Relaxed point defects in YBiO3 (R3c)

Each is one defect in a periodic cell, named by the atoms that it adds and removes. Nearby atoms may have rearranged, and its site needn't be the most stable one. Unless it was free, the lattice is the bulk crystal's, which may come from another functional.

One interstitial Sc atom (Bi12O36ScY12, charge +3), loosely relaxed in r2SCAN:
61
Lattice="6.0545 -6.9911 -5.0082 -3.0273 8.7389 -5.0082 6.0545 6.9911 5.0082" pbc="T T T"
O 2.524 3.636 -8.639
Y 3.168 5.2 -7.022
Bi 3.126 1.564 -6.784
O 4.228 -0.192 -6.03
O 6.674 1.439 -5.763
O 1.38 5.05 -5.818
O 7.44 5.194 -5.8
O 4.081 3.846 -5.586
O 3.76 6.709 -5.468
Y 6.142 3.487 -4.922
Y 3.025 8.732 -4.871
Sc 5.971 -3.399 -4.748
Bi 6.095 0.014 -4.183
Bi 3.089 5.173 -4.01
O 1.686 2.959 -3.71
O 7.734 -3.147 -3.637
O -0.477 5.04 -3.649
O 4.899 -2.215 -3.536
O 8.287 -0.162 -3.413
O 8.095 7.519 -3.413
O -1.323 8.519 -3.389
O 2.539 -0.342 -3.337
O 5.183 2.104 -3.252
O 7.767 3.415 -3.288
O 5.323 4.979 -3.267
O 2.307 10.23 -3.278
O 2.091 7.355 -3.169
O 4.678 8.642 -3.204
Y 6.063 6.992 -2.592
Y 3.115 1.652 -2.5
Y 9.035 1.77 -2.516
Y 0.019 6.944 -2.481
Bi 0.049 3.351 -2.449
Bi 2.962 -1.808 -1.73
Bi 9.209 -1.599 -1.734
Bi 6.012 3.519 -1.698
Bi 3.034 8.726 -1.689
O 10.165 0.27 -1.066
O 6.742 8.408 -0.959
O 3.804 13.832 -0.97
O 1.359 1.672 -0.861
O 3.698 3.291 -0.913
O 7.055 5.645 -0.875
O 4.396 6.733 -0.87
O 3.992 10.995 -0.943
O 3.978 0.341 -0.762
O 7.517 1.522 -0.767
O 9.984 3.219 -0.768
O 0.771 5.434 -0.767
Y 6.068 10.44 -0.422
Y 0.054 0.045 -0.035
Y 2.95 5.213 -0.021
Y 9.061 5.21 -0.017
Bi 6.026 7.001 0.589
Bi 2.998 1.732 0.724
Bi 3.106 12.257 0.651
Bi 9.086 1.803 0.774
O 4.875 9.169 1.272
O 8.12 3.762 1.601
O 4.534 4.996 1.641
Y 6.011 3.478 2.438

One interstitial Sc atom (Bi12O36ScY12, charge +1), loosely relaxed in r2SCAN:
61
Lattice="6.0545 -6.9911 -5.0082 -3.0273 8.7389 -5.0082 6.0545 6.9911 5.0082" pbc="T T T"
O 2.626 3.433 -8.498
Bi 3.034 1.705 -6.691
O 4.043 3.939 -5.968
O 4.287 -0.096 -5.878
O 6.702 1.522 -5.947
O 7.472 5.065 -5.856
O 1.289 5.079 -5.788
O 3.688 6.704 -5.831
Y 6.073 3.49 -5.13
Y 8.904 8.559 -5.054
Y 3.133 8.607 -4.965
Bi 5.937 0.094 -4.295
Bi 9.017 5.034 -4.188
Bi 3.119 5.117 -4.224
O 7.811 3.205 -3.573
O 4.952 2.21 -3.536
O 5.439 5.107 -3.535
O 7.808 -3.13 -3.441
O 4.61 -1.757 -3.372
O 8.41 -0.285 -3.365
O 2.263 -0.174 -3.372
O 1.557 3.263 -3.376
O -0.745 4.98 -3.282
O 2.1 7.352 -3.285
O 8.066 7.528 -3.267
O 4.756 8.513 -3.323
O -1.398 8.635 -3.269
O 2.689 10.176 -3.153
Y 0.005 6.994 -2.557
Y 9.044 1.67 -2.516
Y 2.95 1.782 -2.501
Y 6.062 6.981 -2.498
Y 5.77 -3.341 -2.407
Y 3.168 12.267 -2.363
Bi 8.98 -1.89 -1.876
Bi 5.962 3.564 -1.893
Bi 2.955 -1.573 -1.753
Bi -0.117 3.476 -1.782
Bi 3.033 8.634 -1.667
O 3.631 3.736 -1.456
O 4.288 0.567 -1.001
O 9.682 3.275 -0.888
O 0.836 5.709 -0.871
O 4.388 6.743 -0.859
O 3.769 13.786 -0.865
O 9.987 0.322 -0.84
O 1.294 1.434 -0.816
O 7.471 1.479 -0.821
O 7 5.602 -0.842
O 6.668 8.449 -0.746
O 3.997 10.89 -0.716
Y 2.861 5.327 -0.112
Y 9.031 5.22 0.004
Y 6.045 10.474 0.034
Bi 4.318 2.426 0.412
Bi 9.012 1.686 0.682
Bi 6.015 6.965 0.717
Sc 1.625 1.843 1.093
O 4.513 4.71 1.555
O 8.171 3.96 1.738
O 5.016 9.102 1.687

One interstitial Sc atom (Bi12O36ScY12, charge -1), loosely relaxed in r2SCAN:
61
Lattice="6.0545 -6.9911 -5.0082 -3.0273 8.7389 -5.0082 6.0545 6.9911 5.0082" pbc="T T T"
O 2.608 3.363 -8.487
Y 2.911 5.393 -7.265
Bi 3.042 1.727 -6.782
O 4.444 3.736 -6.569
O 4.298 -0.194 -5.926
O 6.637 1.465 -5.85
O 1.294 5.027 -5.86
O 3.824 6.843 -5.892
O 7.472 5.018 -5.832
Y 6.057 3.472 -5.101
Y 8.909 8.61 -5.087
Y 0.04 3.503 -4.971
Y 3.026 8.616 -4.996
Bi 5.915 0.007 -4.292
O 7.8 -3.068 -3.56
O 7.814 3.201 -3.588
Bi 3.076 5.032 -3.597
O 4.539 -2.11 -3.46
O 4.887 2.259 -3.473
O 5.342 5.152 -3.537
O 2.317 -0.247 -3.388
O -1.401 8.503 -3.386
O 8.229 -0.204 -3.269
O 1.598 3.133 -3.315
O -0.596 4.988 -3.285
O 8.049 7.484 -3.325
O 4.684 8.538 -3.27
O 2.622 10.182 -3.284
O 2.17 7.195 -3.208
Y 9.024 1.726 -2.508
Y -0.005 6.985 -2.505
Y 6.069 7.029 -2.48
Y 3.021 1.6 -2.308
Bi 3.058 -1.821 -1.813
Bi 5.985 3.517 -1.832
Bi 8.996 -1.674 -1.698
Bi -0.054 3.449 -1.733
Bi 3.131 8.714 -1.671
O 3.511 4.086 -1.638
O 4.294 -0.116 -1.325
O 9.658 3.251 -0.906
O 6.956 5.678 -0.864
O 6.699 8.575 -0.887
O 9.902 0.295 -0.837
O 1.27 1.472 -0.777
O 7.399 1.541 -0.807
O 0.914 5.726 -0.809
O 4.353 6.912 -0.788
O 4.064 10.91 -0.823
O 3.625 13.72 -0.802
Y 8.983 5.22 -0.05
Y 2.926 5.382 0.106
Bi 4.264 2.522 0.395
Bi 8.917 1.848 0.74
Bi 3.014 12.092 0.726
Bi 6.074 7.058 0.774
Sc 1.683 1.838 1.292
O 7.911 3.805 1.431
O 5.006 9.15 1.715
O 4.693 5.413 1.803
Y 6.016 3.62 2.549

One interstitial Sc atom (Bi12O36ScY12, charge -3), loosely relaxed in r2SCAN:
61
Lattice="6.0545 -6.9911 -5.0082 -3.0273 8.7389 -5.0082 6.0545 6.9911 5.0082" pbc="T T T"
Y 3.069 5.344 -7.178
O 1.094 4.383 -6.776
Bi 2.899 1.715 -6.609
O 4.501 3.759 -6.447
O 4.075 0.161 -5.692
O 6.804 1.378 -5.347
Y 3.003 -1.704 -5.01
Y 0.179 3.458 -5.001
Y 8.98 8.641 -5.032
Y 6.058 3.447 -4.892
O 5.703 -4.963 -3.957
O 2.15 3.041 -4.003
Bi 6.258 -0.031 -3.782
O 0.31 5.26 -3.583
Bi 2.662 5.255 -3.631
O 7.901 -2.904 -3.517
O 2.592 10.385 -3.478
O 8.545 -0.168 -3.419
O 5.38 5.026 -3.401
O 4.61 -2.02 -3.341
O 2.247 -0.407 -3.325
O 5.057 2.207 -3.255
O 7.964 7.557 -3.282
O 1.837 7.689 -3.261
O -1.489 8.327 -3.295
O 4.59 8.436 -3.324
O 7.698 3.473 -3.154
Bi -0.096 10.084 -3.087
Y 2.997 1.633 -2.514
Y 5.979 6.94 -2.516
Y 9.031 1.777 -2.337
Y -0.002 7.089 -2.139
Bi 9.07 -1.659 -1.873
Bi 3.084 -1.684 -1.76
Bi -0.675 4.066 -1.796
Bi 3.059 8.911 -1.837
Bi 6.023 3.41 -1.738
O 6.963 -1.524 -1.286
O 7.089 1.494 -1.275
O 4.203 0.134 -1.233
O 1.267 1.115 -1.171
O 10.068 0.235 -1.053
O 3.052 3.28 -0.998
O 4.231 11 -0.991
O 3.54 13.729 -0.907
O 4.39 6.897 -0.846
O 6.676 8.426 -0.821
O 1.548 11.767 -0.837
O 6.993 5.702 -0.749
O 9.56 3.165 -0.64
O 0.812 5.703 -0.556
Y 3.009 5.323 -0.191
Sc 1.347 2.745 -0.05
Y 6.036 0.023 -0.029
Bi 3.138 12.073 0.577
Bi 5.976 6.929 0.729
Bi 9.424 2.02 1.236
O 4.741 4.98 1.337
O 8.096 3.81 1.535
O 4.656 9.727 1.531
Y 6.097 3.566 2.384

One interstitial Sc atom (Bi12O36ScY12, charge -2, atomic moments summing to 0.8 μB), loosely relaxed in r2SCAN:
61
Lattice="6.0545 -6.9911 -5.0082 -3.0273 8.7389 -5.0082 6.0545 6.9911 5.0082" pbc="T T T"
O 2.603 3.372 -8.473
Y 2.913 5.365 -7.255
Bi 3.014 1.733 -6.775
O 4.521 3.733 -6.628
O 3.82 6.869 -5.955
O 4.284 -0.168 -5.894
O 1.246 5.032 -5.888
O 6.622 1.458 -5.787
O 7.469 5.006 -5.822
Y 6.037 3.477 -5.063
Y 8.885 8.642 -5.064
Y 0.009 3.513 -4.953
Y 2.993 8.626 -5.041
Bi 5.939 0.007 -4.259
Bi 9.049 5.116 -4.259
O 7.78 -3.071 -3.607
O 7.835 3.207 -3.574
Bi 3.121 4.847 -3.569
O 4.522 -2.171 -3.458
O 5.424 5.077 -3.461
O 2.293 -0.241 -3.403
O 5.005 2.156 -3.396
O -1.465 8.488 -3.368
O 8.254 -0.213 -3.312
O 1.556 3.103 -3.265
O -0.614 4.985 -3.251
O 8.009 7.517 -3.304
O 1.886 7.706 -3.322
O 4.653 8.441 -3.339
O 2.879 10.331 -3.283
Y 9.048 1.719 -2.528
Y -0.019 7.013 -2.5
Y 6.031 6.997 -2.474
Y 3.052 1.561 -2.28
Bi 3.061 -1.847 -1.818
Bi 6.053 3.467 -1.782
Bi 3.073 8.719 -1.772
Bi 8.981 -1.666 -1.73
Bi -0.041 3.478 -1.71
O 3.557 3.883 -1.605
O 4.337 -0.136 -1.46
O 7.403 1.537 -0.854
O 9.616 3.242 -0.895
O 0.946 5.715 -0.86
O 6.969 5.681 -0.851
O 6.652 8.593 -0.891
O 9.885 0.291 -0.847
O 1.311 1.451 -0.754
O 4.344 6.871 -0.815
O 4.073 10.991 -0.778
O 3.599 13.765 -0.764
Y 8.993 5.236 -0.045
Y 2.945 5.34 0.041
Bi 4.322 2.466 0.465
Bi 8.854 1.853 0.737
Bi 6.067 7.066 0.76
Sc 1.713 1.829 1.304
O 7.918 3.838 1.443
O 5.013 9.155 1.732
O 4.693 5.418 1.783
Y 6.03 3.69 2.583

One interstitial Sc atom (Bi12O36ScY12, atomic moments summing to 0.8 μB), loosely relaxed in r2SCAN:
61
Lattice="6.0545 -6.9911 -5.0082 -3.0273 8.7389 -5.0082 6.0545 6.9911 5.0082" pbc="T T T"
O 2.584 3.404 -8.522
Y 2.873 5.389 -7.276
Bi 3.06 1.719 -6.764
O 4.423 3.74 -6.574
O 4.276 -0.137 -5.905
O 6.667 1.48 -5.882
O 7.482 5.013 -5.872
O 1.25 5.057 -5.874
O 3.858 6.79 -5.908
Y 6.06 3.483 -5.138
Y 8.92 8.607 -5.088
Y 0.021 3.5 -4.971
Y 3.143 8.567 -4.973
Bi 5.896 0.06 -4.283
Bi 9.05 5.105 -4.281
Bi 3.098 5.02 -3.654
O 7.851 -3.068 -3.55
O 4.863 2.289 -3.502
O 7.775 3.23 -3.546
O 5.394 5.154 -3.524
O 4.584 -1.95 -3.39
O 2.315 -0.214 -3.361
O -1.417 8.509 -3.375
O 8.278 -0.206 -3.313
O 1.577 3.199 -3.325
O -0.665 4.991 -3.29
O 8.054 7.495 -3.316
O 2.581 10.118 -3.282
O 2.21 7.113 -3.18
O 4.703 8.544 -3.237
Y 9.01 1.717 -2.494
Y -0.004 6.981 -2.518
Y 6.084 7.033 -2.468
Y 3.071 12.295 -2.455
Y 2.952 1.666 -2.37
Bi 5.985 3.57 -1.882
Bi 9.015 -1.752 -1.791
Bi 3.063 -1.711 -1.745
Bi -0.115 3.451 -1.733
O 3.529 4.082 -1.663
Bi 3.122 8.697 -1.637
O 4.272 0.098 -1.115
O 9.958 0.29 -0.894
O 9.675 3.278 -0.881
O 3.65 13.725 -0.853
O 1.274 1.489 -0.781
O 7.433 1.529 -0.774
O 6.959 5.649 -0.834
O 0.813 5.712 -0.805
O 4.359 6.889 -0.786
O 6.682 8.51 -0.789
O 4.031 10.874 -0.81
Y 8.995 5.24 0
Y 2.848 5.4 0.013
Bi 4.254 2.445 0.388
Bi 8.999 1.828 0.737
Bi 6.017 7.011 0.766
Sc 1.651 1.846 1.29
O 8.038 3.819 1.54
O 4.627 5.085 1.593
O 4.985 9.145 1.703

One interstitial Sc atom (Bi12O36ScY12, charge +2, atomic moments summing to 0.8 μB), loosely relaxed in r2SCAN:
61
Lattice="6.0545 -6.9911 -5.0082 -3.0273 8.7389 -5.0082 6.0545 6.9911 5.0082" pbc="T T T"
O 2.551 3.454 -8.511
O 4.62 1.64 -8.255
Bi 3.014 1.672 -6.661
O 6.709 1.536 -5.963
O 4.027 3.935 -6.001
O 4.278 -0.083 -5.865
O 7.477 5.033 -5.867
O 3.724 6.706 -5.883
O 1.3 5.102 -5.759
Y 6.05 3.487 -5.157
Y 8.898 8.546 -5.049
Y 3.171 8.611 -5.025
Bi 5.95 0.114 -4.318
Bi 3.061 5.111 -4.273
Bi 9.009 5.036 -4.187
O 7.821 -3.153 -3.46
O 4.94 2.228 -3.546
O 7.744 3.203 -3.491
O 5.494 5.034 -3.473
O 4.609 -1.693 -3.35
O 8.441 -0.301 -3.359
O 2.221 -0.155 -3.355
O 1.609 3.329 -3.389
O 2.071 7.389 -3.353
O 4.771 8.46 -3.375
O -0.765 4.985 -3.271
O 8.076 7.502 -3.262
O 2.812 10.242 -3.283
Y 0.001 7.008 -2.565
Y 9.069 1.661 -2.515
Y 2.945 1.801 -2.505
Y 6.072 6.951 -2.497
Y 5.742 -3.295 -2.416
Y 3.178 12.272 -2.358
Bi 8.982 -1.909 -1.891
Bi 6.007 3.515 -1.949
Bi -0.123 3.5 -1.762
Bi 3.083 8.626 -1.762
Bi 2.919 -1.548 -1.747
O 3.628 3.624 -1.294
O 4.349 0.679 -0.986
O 9.719 3.285 -0.872
O 0.839 5.722 -0.879
O 4.358 6.769 -0.898
O 9.977 0.315 -0.831
O 1.323 1.418 -0.777
O 7.478 1.508 -0.847
O 7.01 5.599 -0.834
O 3.777 13.761 -0.822
O 6.661 8.447 -0.744
O 3.987 10.872 -0.706
Y 2.868 5.341 -0.118
Y 9.036 5.228 0.021
Y 6.036 10.47 0.051
Bi 4.224 2.347 0.495
Bi 9.017 1.678 0.679
Bi 6.009 6.951 0.708
Sc 1.503 1.833 1.146
O 4.532 4.659 1.53
O 5.049 9.111 1.704
O 8.197 3.988 1.786

One interstitial Sc atom (Bi12O36ScY12, charge +4, atomic moments summing to 0.9 μB), loosely relaxed in r2SCAN:
61
Lattice="6.0545 -6.9911 -5.0082 -3.0273 8.7389 -5.0082 6.0545 6.9911 5.0082" pbc="T T T"
O 2.531 3.614 -8.596
Y 3.157 5.215 -7.008
Bi 3.115 1.588 -6.777
O 4.246 -0.173 -6.026
O 6.7 1.419 -5.763
O 1.366 5.065 -5.817
O 7.432 5.194 -5.804
O 4.069 3.846 -5.571
O 3.765 6.715 -5.45
Y 6.139 3.477 -4.927
Y 3.01 8.726 -4.87
Sc 5.99 -3.463 -4.756
Bi 6.081 0.002 -4.193
Bi 3.1 5.168 -3.996
O 1.684 2.966 -3.711
O -0.489 5.047 -3.653
O 7.781 -3.198 -3.616
O 4.934 -2.224 -3.545
O 8.271 -0.18 -3.418
O 8.112 7.524 -3.416
O -1.284 8.567 -3.398
O 2.54 -0.336 -3.346
O 5.197 2.063 -3.26
O 7.769 3.405 -3.29
O 5.329 4.974 -3.269
O 2.182 10.247 -3.29
O 2.103 7.363 -3.157
O 4.665 8.701 -3.205
Y 6.06 7.006 -2.611
Y 3.123 1.662 -2.515
Y 9.037 1.748 -2.52
Bi 0.041 3.366 -2.455
Y 0.02 6.953 -2.487
Bi 2.946 -1.817 -1.729
Bi 9.215 -1.617 -1.727
Bi 6.053 3.527 -1.699
Bi 3.026 8.703 -1.653
O 10.157 0.261 -1.058
O 6.76 8.41 -0.974
O 3.98 10.992 -0.956
O 3.798 13.837 -0.974
O 3.713 3.27 -0.9
O 7.059 5.643 -0.893
O 4.386 6.764 -0.884
O 3.935 0.346 -0.754
O 7.514 1.532 -0.758
O 1.293 1.783 -0.828
O 10.04 3.212 -0.769
O 0.768 5.367 -0.777
Y 6.063 10.443 -0.434
Y 0.044 0.042 -0.032
Y 2.964 5.208 -0.022
Y 9.082 5.212 -0.025
Bi 6.046 7.005 0.585
Bi 3.013 1.743 0.721
Bi 3.095 12.246 0.651
Bi 9.075 1.789 0.78
O 4.876 9.168 1.268
O 8.119 3.76 1.587
O 4.541 5.007 1.633
Y 6.005 3.487 2.436
